Relaxed surfaces of Y3Ni19B10 (C2/m)

Miller indices refer to the conventional cell with roughly a = 13.1 Å, b = 8.7 Å, c = 5.8 Å, beta = 91.3°. A slab's termination, or an adsorbate's site, needn't be the most stable one. Unless it was free, the lattice is the bulk crystal's, which may come from another functional.

A (110) slab (20 B, 38 Ni and 6 Y atoms), relaxed in r2SCAN:
64
Lattice="5.7314 0 0 0.1646 7.8351 0 0 0 29.4791" pbc="T T F"
Ni 4.057 6.727 7.903
Ni 0.685 7.621 8.301
Y 3.569 3.705 8.441
Ni 0.63 3.733 8.523
B 0.05 1.758 8.562
B 5.569 5.738 8.668
Ni 4.066 0.947 9.068
B 2.592 7.514 9.087
Ni 1.81 1.603 9.39
Ni 1.69 5.767 9.543
B 5.639 4.711 10.114
Ni 4.023 5.996 10.095
Ni 5.365 2.593 10.339
B 3.311 2.205 10.706
Ni 1.836 3.685 10.785
Y 0.252 7.759 10.962
Ni 2.929 0.099 11.156
Ni 4.094 4.164 11.52
B 2.528 5.669 11.548
Ni 0.533 5.231 12.005
B 0.213 3.184 12.198
Ni 1.709 1.793 12.287
Ni 4.243 1.958 12.474
Ni 4.153 6.293 12.749
Ni 1.889 6.926 13.166
B 3.292 0.405 13.31
B 0.214 2.182 13.691
Ni 5.356 0.192 13.824
Y 2.333 4.078 13.842
Ni 5.124 4.118 13.889
B 0.153 6.007 13.869
Ni 1.798 1.119 14.592
Ni 4.098 1.919 14.887
B 0.176 4.866 15.61
Ni 0.937 6.755 15.59
Y 3.727 6.795 15.637
Ni 0.54 2.845 15.655
B 5.682 0.855 15.788
B 2.604 2.632 16.169
Ni 4.172 3.947 16.313
Ni 1.907 4.58 16.73
Ni 1.653 1.08 17.005
Ni 4.187 1.245 17.192
B 5.847 7.689 17.281
Ni 5.528 5.642 17.474
B 3.533 5.204 17.931
Ni 1.967 6.709 17.959
Ni 2.967 2.939 18.323
Y 0.077 3.114 18.517
Ni 4.224 7.187 18.695
B 2.585 0.833 18.774
Ni 0.531 0.445 19.14
Ni 2.038 4.877 19.384
B 0.421 6.162 19.365
Ni 4.371 5.106 19.936
Ni 4.086 1.435 20.089
Ni 1.83 2.09 20.411
B 3.468 3.359 20.392
B 0.491 5.135 20.811
B 0.114 1.279 20.918
Ni 5.43 7.14 20.956
Y 2.492 7.168 21.038
Ni 5.376 3.252 21.178
Ni 2.003 4.146 21.577

A (11-1) slab (30 B, 57 Ni and 9 Y atoms), relaxed in r2SCAN with the first 32 atoms held:
96
Lattice="7.8368 0 0 2.9202 9.157 0 0 0 28.5283" pbc="T T F"
Y 7.716 3.523 12.169
Ni 6.118 5.869 12.499
Ni 1.848 5.51 12.559
B 8.077 6.726 12.758
B 4.545 2.817 12.928
Ni 2.463 3.097 13.055
Ni 8.743 8.697 13.15
Y 3.88 7.79 13.244
Ni 3.619 0.954 13.315
Ni 4.043 4.839 13.328
Ni 7.531 1.131 13.543
B 1.712 1.37 13.896
B 5.541 1.647 13.867
Ni 6.72 7.607 14.027
Ni 5.912 3.66 14.255
B 1.984 4.679 14.4
Ni 7.656 5.284 14.429
B 5.492 5.889 14.458
Ni 9.4 6.909 14.604
Ni 8.593 2.961 14.832
B 2.844 0.041 14.963
B 9.772 8.921 14.992
Ni 4.862 0.28 15.315
Ni 0.937 0.458 15.543
Ni 3.433 5.729 15.53
Y 3.596 2.778 15.614
Ni 6.569 1.871 15.708
Ni 5.013 7.471 15.803
B 2.931 7.752 15.93
B 7.235 3.842 16.1
Ni 5.628 5.058 16.299
Ni 9.195 4.699 16.359
Y 10.629 8.941 7.623
Ni 1.681 1.865 8.14
Ni 6.455 2.171 8.171
B 8.179 3.23 8.504
B 7.448 8.515 8.502
Ni 5.464 8.707 8.574
Y 4.008 4.269 8.687
Ni 8.811 5.193 8.734
Ni 4.109 1.305 8.815
Ni 6.679 6.628 8.818
B 8.599 7.291 8.989
Ni 2.72 6.771 9.124
B 4.75 7 9.362
Ni 6.774 4.116 9.521
Ni 6.037 0.095 9.646
B 2.119 1.15 9.867
B 5.517 2.356 9.926
Ni 7.802 1.683 10.025
Ni 1.714 3.363 10.105
Ni 3.764 8.573 10.308
B 5.848 5.711 10.403
B 2.053 5.371 10.457
Ni 7.895 5.922 10.83
Ni 3.573 2.202 11.008
Ni 3.978 6.092 11.042
Y 6.629 8.391 11.118
Ni 9.582 7.52 11.221
Ni 5.122 3.954 11.275
B 3.065 4.235 11.417
B 7.361 0.302 11.604
Ni 5.756 1.519 11.761
Ni 1.511 1.145 11.851
Y 7.603 7.038 16.706
Ni 3.054 0.259 16.995
Ni 9.556 9.061 17.121
B 5.032 1.112 17.254
B 4.435 6.321 17.444
Ni 5.731 3.046 17.622
Ni 2.364 6.612 17.582
Y 0.817 2.163 17.766
Ni 3.513 4.473 17.816
Ni 3.914 8.351 17.821
Ni 7.429 4.65 18.027
B 1.636 4.864 18.445
B 5.412 5.16 18.447
Ni 3.704 1.992 18.533
Ni 5.754 7.198 18.762
Ni 7.531 8.902 18.828
B 9.806 8.204 18.934
B 2.437 0.276 18.959
Ni 6.305 1.409 19.313
Ni 8.576 6.466 19.368
B 2.729 3.584 19.452
Ni 4.784 3.739 19.741
B 6.762 3.301 19.9
Ni 0.472 0.133 19.977
Ni 8.662 3.974 20.052
Ni 6.528 5.376 20.116
Y 3.488 6.311 20.181
Ni 2.04 1.883 20.268
B 7.151 7.372 20.318
B 7.905 2.059 20.355
Ni 8.903 8.452 20.647
Ni 5.786 8.711 20.663

A (010) slab (30 B, 57 Ni and 9 Y atoms), relaxed in r2SCAN with the first 35 atoms held:
96
Lattice="5.7314 0 0 0.3292 13.053 0 0 0 28.1825" pbc="T T F"
B 0.231 3.205 11.862
B 5.83 9.848 11.862
B 0.165 6.526 11.985
B 3.306 1.541 12.537
B 2.755 11.512 12.537
Ni 4.097 3.678 13.014
Ni 1.964 9.375 13.014
Ni 5.349 1.672 13.129
Ni 0.547 4.854 13.13
Ni 4.16 6.136 13.06
Ni 1.901 6.917 13.06
Ni 5.514 8.199 13.13
Ni 0.712 11.381 13.129
Ni 1.736 0.39 13.199
Ni 1.799 2.849 13.246
Ni 4.261 10.204 13.246
Ni 4.325 12.663 13.199
B 2.59 4.985 13.722
B 3.471 8.068 13.722
B 0 0 14.274
B 5.665 3.322 14.397
B 0.396 9.731 14.397
Ni 0.754 1.591 15.297
Y 3.551 1.638 15.297
Ni 1.652 4.126 15.297
Ni 4.13 4.405 15.297
Y 0.165 6.526 15.297
Ni 3.03 6.526 15.297
Ni 1.931 8.648 15.297
Ni 4.408 8.927 15.297
Y 2.51 11.415 15.297
Ni 5.307 11.462 15.297
B 5.665 3.322 16.197
B 0.396 9.731 16.197
B 0 0 16.32
B 0 0 8.184
B 2.502 4.934 8.426
B 3.559 8.119 8.426
Ni 1.858 2.926 8.737
Ni 4.203 10.127 8.737
Ni 1.749 0.41 8.836
Ni 5.295 1.755 8.764
Ni 0.53 4.9 8.825
Ni 4.145 6.168 8.832
Ni 1.916 6.885 8.832
Ni 5.53 8.153 8.825
Ni 0.765 11.298 8.764
Ni 4.311 12.643 8.836
Ni 4.052 3.784 8.977
Ni 2.009 9.269 8.977
B 3.339 1.602 9.316
B 2.722 11.451 9.316
B 0.165 6.526 9.921
B 0.243 3.228 9.994
B 5.817 9.825 9.994
Y 0 0 10.904
Ni 2.866 0 11.02
Ni 1.761 2.114 10.976
Ni 4.235 2.426 10.968
Y 2.328 4.895 11.004
Ni 5.128 4.939 10.979
Ni 0.932 8.114 10.979
Y 3.733 8.158 11.004
Ni 1.825 10.627 10.968
Ni 4.3 10.939 10.976
B 2.584 4.996 16.888
B 3.477 8.057 16.888
Ni 1.802 2.858 17.302
Ni 4.258 10.195 17.302
Ni 1.713 0.403 17.376
Ni 0.551 4.89 17.439
Ni 5.51 8.163 17.439
Ni 4.347 12.65 17.376
Ni 5.337 1.619 17.502
Ni 0.724 11.434 17.502
Ni 4.074 3.667 17.559
Ni 4.147 6.139 17.609
Ni 1.914 6.914 17.609
Ni 1.987 9.386 17.559
B 3.316 1.492 18.093
B 2.745 11.561 18.093
B 0.162 3.224 18.576
B 5.899 9.829 18.576
B 0.165 6.526 18.687
Ni 2.866 0 19.498
Ni 1.643 2.095 19.516
Ni 4.418 10.958 19.516
Y 2.285 4.768 19.637
Ni 5.172 4.821 19.589
Ni 0.889 8.232 19.589
Y 3.776 8.285 19.637
Ni 4.15 2.437 19.654
Ni 1.911 10.616 19.654
Y 0 0 20.016
B 0.153 3.061 20.314
B 5.908 9.992 20.314

A (100) slab (20 B, 38 Ni and 6 Y atoms), relaxed in r2SCAN with the first 25 atoms held:
64
Lattice="5.7314 0 0 0 8.6704 0 0 0 27.202" pbc="T T F"
Ni 4.813 0 11.044
B 2.261 2.76 11.094
B 2.261 5.911 11.094
Ni 3.831 2.098 12.245
Ni 3.831 6.572 12.245
B 5.567 1.023 12.635
Ni 2.701 4.335 12.635
Y 5.567 4.335 12.635
B 5.567 7.647 12.635
Ni 1.571 2.098 13.025
Ni 1.571 6.572 13.025
Ni 0.589 0 14.226
B 3.141 2.76 14.176
B 3.141 5.911 14.176
Y 3.386 0 14.273
Ni 5.184 2.168 14.308
Ni 5.184 6.503 14.308
Ni 1.602 4.335 14.757
Ni 4.079 4.335 15.036
Ni 1.635 2.052 15.484
Ni 1.635 6.619 15.484
B 0.066 3.435 15.84
B 0.066 5.235 15.84
B 5.5 0.9 15.957
B 5.5 7.77 15.957
Y 3.134 4.335 7.748
Ni 4.958 2.155 7.821
Ni 0.268 4.335 7.835
Ni 4.958 6.515 7.821
B 2.972 1.549 8.034
B 2.972 7.121 8.034
Ni 1.571 0 8.18
Ni 4.012 0 8.509
Ni 1.426 2.322 8.874
Ni 1.426 6.349 8.874
B 5.707 0.889 9.239
B 5.707 7.781 9.239
B 5.283 3.408 9.418
B 5.283 5.262 9.418
Ni 3.733 2.057 9.833
Ni 3.733 6.613 9.833
Ni 1.299 4.335 10.23
Ni 3.783 4.335 10.503
Ni 0.222 2.162 10.933
Ni 0.222 6.509 10.933
Y 2.023 0 10.955
Ni 3.902 2.274 16.294
Ni 3.902 6.397 16.294
Ni 1.461 0 16.764
Ni 4.074 0 17.102
Ni 0.343 2.12 17.486
Ni 4.984 4.335 17.521
Ni 0.343 6.55 17.486
B 2.44 1.557 17.644
Y 2.218 4.335 17.576
B 2.44 7.114 17.644
Ni 4.034 2.226 18.76
Ni 4.034 6.445 18.76
Ni 2.702 0 19.01
B 0.034 3.399 19.092
B 0.034 5.272 19.092
Ni 1.69 2.253 19.415
Ni 1.69 6.418 19.415
Y 5.608 0 19.488

A (111) slab (30 B, 57 Ni and 9 Y atoms), relaxed in r2SCAN with the first 34 atoms held:
96
Lattice="7.8368 0 0 -3.1609 9.2823 0 0 0 28.4797" pbc="T T F"
Ni 2.903 7.543 11.913
Ni 3.113 4.083 12.108
B 0.251 1.184 12.201
Ni 2.333 1.124 12.503
Y 4.917 2.083 12.716
Ni 5.793 4.803 12.657
Y 0.796 5.607 12.658
Y -1.961 7.842 12.775
Ni 0.879 8.645 12.775
Ni -0.337 3.042 12.929
B 1.745 2.983 13.231
Ni 6.721 0.084 13.324
Ni 3.77 5.905 13.52
B 2.237 7.61 13.921
B 2.741 4.163 14.157
B 2.813 0.174 14.349
Ni 0.753 1.255 14.261
B -1.088 4.254 14.419
Ni 2.949 2.156 14.74
Ni 4.731 3.965 14.732
Ni 0.277 7.553 14.815
Ni 4.977 0.283 14.945
Ni -1.863 6.066 14.933
Ni 0.819 3.783 14.957
Ni 6.516 2.296 15.076
Ni 2.062 5.884 15.159
Ni 3.844 7.693 15.15
B 7.141 0.393 15.541
B 0.044 5.595 15.472
Ni -1.797 8.595 15.63
B 4.052 5.687 15.734
B 4.556 2.239 15.97
Ni 3.023 3.944 16.371
Ni 3.233 0.483 16.567
Y 5.054 5.528 7.905
B -0.003 4.664 7.976
Ni 2.035 4.91 8.014
Ni 3.245 7.523 8.03
Y 0.777 9.254 8.202
Y 1.005 2.164 8.262
Ni -2.111 8.406 8.258
Ni 3.886 3.076 8.416
Ni -0.226 6.567 8.453
B 1.691 6.669 8.827
Ni 6.557 3.537 8.936
Ni 6.806 0.293 9.089
B 5.222 1.995 9.552
B 2.619 3.778 9.821
Ni 0.637 4.782 9.888
B -1.162 7.835 9.864
B 2.638 7.828 9.862
Ni 2.923 5.738 10.201
Ni 4.639 7.514 10.244
Ni 3.284 1.876 10.346
Ni 1.18 0.377 10.443
Ni 4.812 3.99 10.485
Ni 0.716 7.401 10.52
Ni -1.425 5.889 10.571
Ni 5.08 0.249 10.712
Ni 6.884 1.988 10.752
B -0.082 9.209 11.004
B -0.861 3.977 11.113
Ni 1.242 2.885 11.173
B 3.943 9.247 11.249
B 4.44 5.852 11.524
B 5.041 6.884 16.661
Ni -0.689 6.809 16.932
Ni 5.9 1.2 17.13
Y 0.941 2.005 17.075
Ni 0.995 5.038 17.232
Y 1.864 7.782 17.215
Y 5.989 4.229 17.265
Ni 4.447 8.757 17.379
B -1.244 8.667 17.697
Ni 3.622 5.776 17.771
Ni 3.881 2.304 17.961
B 2.313 4.036 18.41
Ni -2.258 7.009 18.644
B 2.898 0.607 18.661
B -0.226 5.854 18.753
B 6.92 0.694 18.97
Ni 4.996 0.381 19.288
Ni 0.324 3.917 19.263
Ni -0.081 7.78 19.264
Ni 0.998 0.171 19.377
Ni 1.827 5.964 19.445
Ni 6.045 2.537 19.483
Ni 3.517 7.861 19.544
Ni 2.097 2.349 19.614
Ni 3.875 4.062 19.62
B 0.109 1.987 19.666
B 4.282 5.994 19.699
Ni 6.09 5.037 19.861
B 4.096 2.066 19.982
B 1.683 7.861 19.997
Ni 3.15 0.468 20.667

A (001) slab (20 B, 38 Ni and 6 Y atoms), relaxed in r2SCAN with the first 20 atoms held:
64
Lattice="7.8368 0 0 -3.0406 7.223 0 0 0 26.3579" pbc="T T F"
Ni 3.859 2.641 11.228
Ni 5.989 1.227 12.062
Ni 3.794 0.222 12.242
Ni 1.719 1.544 12.24
Ni 6.064 3.64 12.242
Ni 4.04 5.039 12.24
Ni -1.116 5.945 12.227
Y 1.2 4.407 12.736
B -0.241 2.051 12.978
B 2.813 6.649 12.978
Ni -2.86 7.103 13.38
B 2.345 0.334 13.781
B 5.398 4.932 13.781
Y 3.957 2.576 14.023
Ni 6.274 1.038 14.532
Ni 1.117 1.944 14.519
Ni -0.906 3.343 14.517
Ni 3.438 5.439 14.519
Ni 1.364 6.761 14.517
Ni -0.832 5.756 14.697
Ni -2.72 7.01 7.818
B 2.064 0.449 8.338
Y 3.791 2.686 8.309
B 5.183 5.147 8.338
Ni 0.967 2.022 8.799
Ni -1.122 3.444 8.798
Ni 3.307 5.547 8.799
Ni 1.186 6.921 8.798
Ni 6.207 1.083 8.87
Ni -0.893 5.797 8.996
Ni 1.157 4.436 9.728
Ni 2.703 0.841 10.156
Ni 5.07 4.405 10.156
B 4.778 0.93 10.336
B 5.793 2.458 10.336
B 1.939 2.72 10.491
B 3.042 4.38 10.491
Y -2.92 7.143 10.498
B -0.736 4.598 10.677
B 0.273 6.118 10.677
Ni -0.066 2.649 10.947
Ni 2.33 6.256 10.947
Ni 1.304 4.338 15.528
Ni 2.812 0.719 15.829
Ni 5.225 4.352 15.829
B 4.88 0.869 16.072
B 5.888 2.388 16.072
B 2.127 2.603 16.268
B 3.223 4.253 16.268
B -0.625 4.492 16.376
B 0.414 6.056 16.376
Y -2.813 7.072 16.379
Ni 0.082 2.565 16.571
Ni 2.464 6.152 16.571
Ni 4.02 2.535 17.036
Ni 6.06 1.18 17.789
Ni -0.978 5.853 17.803
Ni 3.987 0.056 17.958
Ni 1.806 1.502 17.97
Ni 6.292 3.526 17.958
Ni 4.112 4.975 17.97
B -0.069 1.94 18.387
B 2.982 6.534 18.387
Y 1.382 4.286 18.468

A (20-1) slab (30 B, 57 Ni and 9 Y atoms), relaxed in r2SCAN with the first 37 atoms held:
96
Lattice="8.6704 0 0 -4.3352 8.5782 0 0 0 28.3068" pbc="T T F"
B 3.435 1.149 11.936
B 5.235 1.149 11.936
Ni 0 5.579 12.011
B 0.9 1.431 12.086
B 7.77 1.431 12.086
Ni 0 3.251 12.551
Ni -2.237 6.609 12.617
Ni 2.237 6.609 12.617
Ni 4.335 8.16 12.585
Ni 2.284 2.72 13.048
Ni 6.387 2.72 13.048
B -1.575 4.692 13.346
B 1.575 4.692 13.346
Ni 2.168 0.381 13.397
Ni 6.503 0.381 13.397
Y 4.335 4.778 13.595
Ni 4.335 1.653 13.765
B -3.312 7.439 14.191
Y 0 7.439 14.191
B 3.312 7.439 14.191
Ni 0 4.647 14.617
Y 0 1.522 14.787
B 2.76 1.607 15.036
B 5.911 1.607 15.036
Ni -2.167 5.918 14.985
Ni 2.167 5.918 14.985
Ni 2.052 3.58 15.334
Ni 6.619 3.58 15.334
Ni 4.335 3.048 15.831
Ni 4.335 6.718 15.797
Ni -2.237 8.269 15.765
Ni 2.237 8.269 15.765
B 3.435 4.868 16.296
B 5.235 4.868 16.296
Ni 4.335 0.72 16.371
B -0.9 5.151 16.446
B 0.9 5.151 16.446
B 3.468 6.314 7.942
B 5.203 6.314 7.942
Ni 0 1.777 7.997
Ni 4.335 8.061 8.209
Ni 2.267 2.76 8.296
Ni 6.404 2.76 8.296
Ni 4.335 4.441 8.259
Ni -2.136 7.574 8.848
Ni 2.136 7.574 8.848
B 1.58 0.942 8.994
B 7.091 0.942 8.994
Ni -2.198 5.249 8.999
Ni 2.198 5.249 8.999
Y 4.335 1.002 9.113
Ni 0 6.535 9.367
Y 0 3.773 9.722
B 3.221 3.7 9.778
B 5.449 3.7 9.778
Ni 0 0.868 10.311
Y 4.335 6.32 10.529
Ni 2.16 2.178 10.64
Ni 6.511 2.178 10.64
B -1.523 6.448 10.639
B 1.523 6.448 10.639
Ni -2.264 8.448 11.009
Ni 2.264 8.448 11.009
Ni 4.335 3.02 11.366
Ni -2.199 4.538 11.392
Ni 2.199 4.538 11.392
Ni 0 7.912 11.47
Ni 0 6.976 16.897
Ni 2.181 1.762 17.014
Ni 6.489 1.762 17.014
Ni 0 3.288 16.993
Ni -2.264 6.418 17.359
Ni 2.264 6.418 17.359
Ni 2.192 4.096 17.738
Ni 6.478 4.096 17.738
B -1.529 8.407 17.733
B 1.529 8.407 17.733
Y 4.335 8.548 17.845
Ni 4.335 5.411 18.06
B -1.052 2.572 18.59
B 1.052 2.572 18.59
Y 4.335 2.761 18.987
Ni 0 8.44 18.977
Y 0 5.376 19.204
B 2.735 5.36 19.315
B 5.936 5.36 19.315
Ni 2.148 1.048 19.387
Ni 6.522 1.048 19.387
Ni -2.128 7.299 19.527
Ni 2.128 7.299 19.527
Ni 0 1.726 20.129
Ni 1.884 3.572 20.052
Ni 6.787 3.572 20.052
Ni 4.335 6.635 20.111
B -3.47 8.452 20.425
B 3.47 8.452 20.425

A (311) slab (40 B, 76 Ni and 12 Y atoms), relaxed in r2SCAN with the first 47 atoms held:
128
Lattice="9.8057 0 0 0.387 10.3863 0 0 0 28.3342" pbc="T T F"
Y 3.058 2.849 11.824
Ni 8.124 2.721 11.911
Ni 0.362 1.344 12.203
B 1.063 4.841 12.236
B 8.463 6.96 12.249
B 6.217 10.318 12.199
Ni 7.046 8.432 12.478
Ni 6.476 5.962 12.575
Ni 5.907 3.492 12.672
Ni 2.398 0.194 12.946
B 4.489 4.964 12.901
B 2.083 7.083 12.914
B 6.735 1.606 12.951
Ni 4.828 9.203 13.238
Ni 4.77 1.242 13.343
Y 9.895 9.076 13.326
Ni 0.235 6.268 13.503
Ni 0.868 3.25 13.566
Ni 4.05 6.813 13.6
B 2.879 8.557 13.575
Ni 2.381 5.081 13.881
Ni 8.514 1.479 14.019
B 5.882 7.543 14.058
Y 8.199 4.317 14.167
B 0.711 1.091 14.276
Ni 7.885 7.154 14.315
Ni 4.212 3.552 14.454
Ni 2.543 1.82 14.734
B 3.714 0.077 14.759
Ni 6.358 2.365 14.831
Ni 5.725 5.384 14.768
Ni 1.823 7.392 14.992
Y 6.891 9.944 15.008
Ni 2.152 9.816 15.096
B 4.51 1.55 15.42
B 2.104 3.669 15.433
B 9.664 7.027 15.384
Ni 4.196 8.439 15.388
Ni 0.686 5.141 15.662
Ni 0.117 2.671 15.759
Ni 9.353 0.201 15.856
B 7.936 1.673 16.086
B 5.53 3.792 16.099
Ni 6.231 7.289 16.131
B 0.763 8.702 16.135
Ni 8.275 5.912 16.423
Y 3.535 5.785 16.511
Y 1.309 0.622 7.717
Ni 1.569 8.27 7.943
B 3.509 7.716 8.284
Ni 7.056 10.184 8.25
Ni 5.366 8.418 8.382
Ni 9.19 9.076 8.396
Ni 8.596 1.324 8.593
Ni 4.574 6.086 8.601
Y 9.314 6.166 8.625
B 6.447 6.704 8.651
Ni 4.312 3.675 8.785
B 7.399 8.139 8.89
Ni 6.669 4.76 9.072
B 2.473 3.234 9.156
B 5.059 10.24 9.213
Ni 3.341 1.443 9.314
Ni 3.195 9.42 9.294
Ni 2.368 6.732 9.513
Ni 8.679 3.476 9.737
B 3.217 4.932 9.74
B 0.885 8.212 9.805
B 8.413 10.295 9.813
Ni 1.009 2.129 9.945
Y 6.105 2.005 10.046
Ni 1.273 4.512 10.171
Ni 0.695 10.176 10.221
Ni 6.594 9.495 10.381
B 8.922 1.493 10.506
Ni 7.318 6.636 10.461
Ni 8.812 8.428 10.682
B 2.071 0.461 10.871
Ni 5.049 4.788 10.852
Y 4.723 7.562 10.942
B 7.064 4.409 11.051
Ni 4.063 0.073 11.157
Ni 0.726 6.821 11.278
B 0.259 3.346 11.548
Ni 8.902 5.092 11.533
Ni 2.252 8.702 11.514
Ni 2.886 5.651 11.656
Ni 7.8 0.305 11.812
Ni 8.598 8.319 16.522
Ni 3.714 2.97 16.684
Ni 7.507 3.54 16.804
B 6.33 5.297 16.81
Ni 4.76 10.296 16.811
Ni 5.869 1.824 17.045
Ni 2.515 8.533 17.171
B 9.343 4.223 17.27
Y 1.911 1.036 17.41
B 4.539 8.169 17.443
Ni 1.547 3.826 17.473
Ni 7.561 0.183 17.607
B 7.465 7.144 17.841
Ni 9.086 1.96 17.871
Ni 0.367 9.53 17.957
Ni 5.328 4.107 18.16
Ni 6.249 8.82 18.24
Y 0.486 6.625 18.284
Ni 5.573 6.486 18.391
B 5.716 0.417 18.458
B 8.362 8.696 18.51
B 3.389 3.666 18.596
Ni 7.724 5.155 18.596
Ni 4.282 1.9 18.863
Ni 3.274 7.165 18.995
Ni 3.805 9.528 19.01
B 4.112 5.358 19.141
B 1.929 8.789 19.095
Ni 9.739 3.867 19.247
B 9.054 0.516 19.463
Ni 2.28 4.934 19.524
B 0.193 1.938 19.67
Ni 2.058 2.524 19.741
Y 7.091 2.456 19.696
Ni 7.79 7.334 19.739
Ni 7.72 9.966 19.917
Ni 1.264 0.196 19.954
B 3.13 0.869 20.018
Ni 9.782 8.812 20.087
Ni 5.074 0.172 20.257

A (310) slab (30 B, 57 Ni and 9 Y atoms), relaxed in r2SCAN with the first 35 atoms held:
96
Lattice="5.7314 0 0 0.1646 14.5513 0 0 0 26.6481" pbc="T T F"
Ni 1.964 13.788 11.22
Y 0.165 6.802 11.539
Ni 3.03 6.802 11.539
Ni 4.261 14.367 11.857
Y 2.345 2.193 12.019
Ni 5.142 2.214 12.061
Ni 5.514 9.489 12.061
Ni 4.16 4.627 12.194
B 3.471 8.901 12.21
B 5.83 12.971 12.16
Ni 1.901 4.977 12.891
Ni 0.547 0.24 12.961
B 0.165 3.842 13.024
B 5.83 11.362 12.967
Ni 1.964 10.121 13.061
Ni 1.817 12.527 13.282
B 2.755 14.321 13.344
Ni 1.931 7.754 13.435
Ni 4.294 12.652 13.531
B 3.471 6.085 13.623
Ni 4.408 7.879 13.684
B 0.165 2.013 13.942
Ni 4.261 10.285 13.906
Ni 5.514 5.615 14.006
B 0.396 9.044 13.999
Ni 4.16 0.877 14.076
Ni 1.901 1.227 14.773
B 0.396 7.435 14.807
B 2.755 11.505 14.757
Ni 0.919 3.641 14.905
Y 3.715 3.662 14.947
Ni 0.712 10.917 14.905
Ni 1.964 6.039 15.109
Y 0.329 13.604 15.428
Ni 3.195 13.604 15.428
Y 0.366 14.337 7.505
Ni 3.22 0.108 7.999
Ni 4.118 7.678 8.172
Y 2.221 10.108 8.181
Ni 5.157 2.639 8.264
Ni 4.152 12.401 8.36
Ni 5.084 10.111 8.494
B 5.473 6.278 8.619
B 3.178 2.115 8.663
B 0.228 11.846 8.863
Ni 0.67 7.983 8.958
Ni 1.946 12.827 9.015
Ni 1.699 3.34 9.109
B 5.541 4.572 9.051
Ni 1.503 5.743 9.326
Ni 1.623 0.963 9.482
B 2.584 7.5 9.49
Ni 3.884 5.728 9.575
B 3.531 13.843 9.84
Ni 4.312 1.064 9.877
B 0.213 2.291 10.073
Ni 3.974 3.47 10.063
B 0.21 9.567 10.131
Ni 5.576 13.433 10.093
Ni 4.151 8.65 10.243
B 2.5 4.739 10.866
Ni 1.925 8.977 10.874
Ni 0.895 11.369 10.883
B 0.244 0.666 10.981
Ni 0.512 4.118 11.006
Y 3.736 11.411 11.061
Ni 4.232 6.57 15.71
Y 2.497 8.992 15.914
Ni 5.307 9.017 15.944
Ni 5.547 1.743 15.951
B 3.565 1.103 16.09
B 5.769 5.193 16.07
Ni 4.317 11.425 16.092
Ni 2.064 11.744 16.72
Ni 2.055 2.343 16.841
Ni 0.644 6.997 16.837
B 0.286 10.712 16.866
B 5.755 3.656 16.951
B 2.722 6.546 17.14
Ni 1.729 4.833 17.177
Ni 2.207 0.097 17.398
Ni 4.191 4.96 17.505
B 3.657 12.878 17.468
Ni 4.572 0.083 17.62
Ni 4.324 2.494 17.808
Ni 4.322 7.695 17.82
B 0.536 1.204 17.864
B 0.293 8.743 17.865
Ni 5.576 12.391 17.992
B 2.828 3.62 18.14
B 0.772 14.076 18.33
Ni 2.08 8.071 18.436
Ni 0.842 3.04 18.625
Ni 1.182 10.361 18.55
Y 4.019 10.32 18.811
Ni 2.135 12.702 18.803

A (201) slab (30 B, 57 Ni and 9 Y atoms), relaxed in r2SCAN with the first 37 atoms held:
96
Lattice="8.6704 0 0 -4.3352 8.7953 0 0 0 27.9472" pbc="T T F"
Ni 4.335 2.195 11.791
B -1.023 4.953 11.903
B 1.023 4.953 11.903
Y 4.335 4.953 11.903
Ni 4.335 7.712 12.015
Ni 0 6.639 12.41
Ni -2.052 8.274 12.477
Ni 2.052 8.274 12.477
Ni 2.098 3.5 12.93
Ni 6.572 3.5 12.93
B 2.76 1.594 13.323
B 5.911 1.594 13.323
Ni -2.168 5.938 13.308
Ni 2.168 5.938 13.308
Ni 4.335 0.327 13.443
Y 0 1.358 13.44
B -3.435 7.486 13.88
B 3.435 7.486 13.88
Ni 4.335 3.032 14.029
B -0.9 7.374 14.179
B 0.9 7.374 14.179
Y 0 4.707 14.619
Ni 4.335 5.737 14.616
B 2.76 4.471 14.736
B 5.911 4.471 14.736
Ni 2.168 0.127 14.751
Ni 6.503 0.127 14.751
Ni 2.098 2.564 15.129
Ni 6.572 2.564 15.129
Ni -2.284 6.586 15.581
Ni 2.284 6.586 15.581
Ni 4.335 8.22 15.649
Ni 0 7.148 16.044
B 1.023 1.111 16.156
Y 4.335 1.111 16.156
B 7.647 1.111 16.156
Ni 4.335 3.87 16.268
Y 4.335 8.467 7.574
B -0.856 8.635 7.918
B 0.856 8.635 7.918
Ni 0 2.385 8.092
Ni 4.335 1.685 8.246
Ni 2.227 3.402 8.323
Ni 6.443 3.402 8.323
Ni -2.094 7.339 8.734
Ni 2.094 7.339 8.734
Ni 2.103 0.951 8.871
Ni 6.567 0.951 8.871
Y 0 5.261 9.034
Ni 4.335 4.19 9.171
B 2.733 5.437 9.212
B 5.937 5.437 9.212
Ni 4.335 6.721 9.643
B -1.039 2.525 9.716
B 1.039 2.525 9.716
B 3.394 2.428 9.887
B 5.277 2.428 9.887
Ni 0 0.725 10.209
B -2.759 8.333 10.5
B 2.759 8.333 10.5
Y 0 8.588 10.474
Ni 2.165 4.001 10.551
Ni 6.505 4.001 10.551
Ni -2.095 6.425 10.9
Ni 2.095 6.425 10.9
Ni 2.047 1.587 11.272
Ni 6.623 1.587 11.272
Ni 0 3.258 11.375
Ni 0 2.806 16.67
Ni -2.036 4.487 16.762
Ni 2.036 4.487 16.762
Ni -2.29 8.437 17.157
Ni 2.29 8.437 17.157
Ni 2.163 2.083 17.517
Ni 6.508 2.083 17.517
B -1.609 6.501 17.522
B 1.609 6.501 17.522
Y 4.335 6.278 17.745
Ni 0 5.41 17.914
B 3.397 3.648 18.142
B 5.274 3.648 18.142
B -0.96 3.554 18.342
B 0.96 3.554 18.342
Ni 0 8.105 18.351
B 2.767 0.589 18.782
B 5.903 0.589 18.782
Ni 4.335 1.815 18.886
Y 0 0.861 18.956
Ni -2.126 5.038 19.118
Ni 2.126 5.038 19.118
Ni -2.135 7.454 19.257
Ni 2.135 7.454 19.257
Ni 2.237 2.712 19.729
Ni 6.433 2.712 19.729
Ni 4.335 4.18 19.772
Ni 0 3.72 19.998
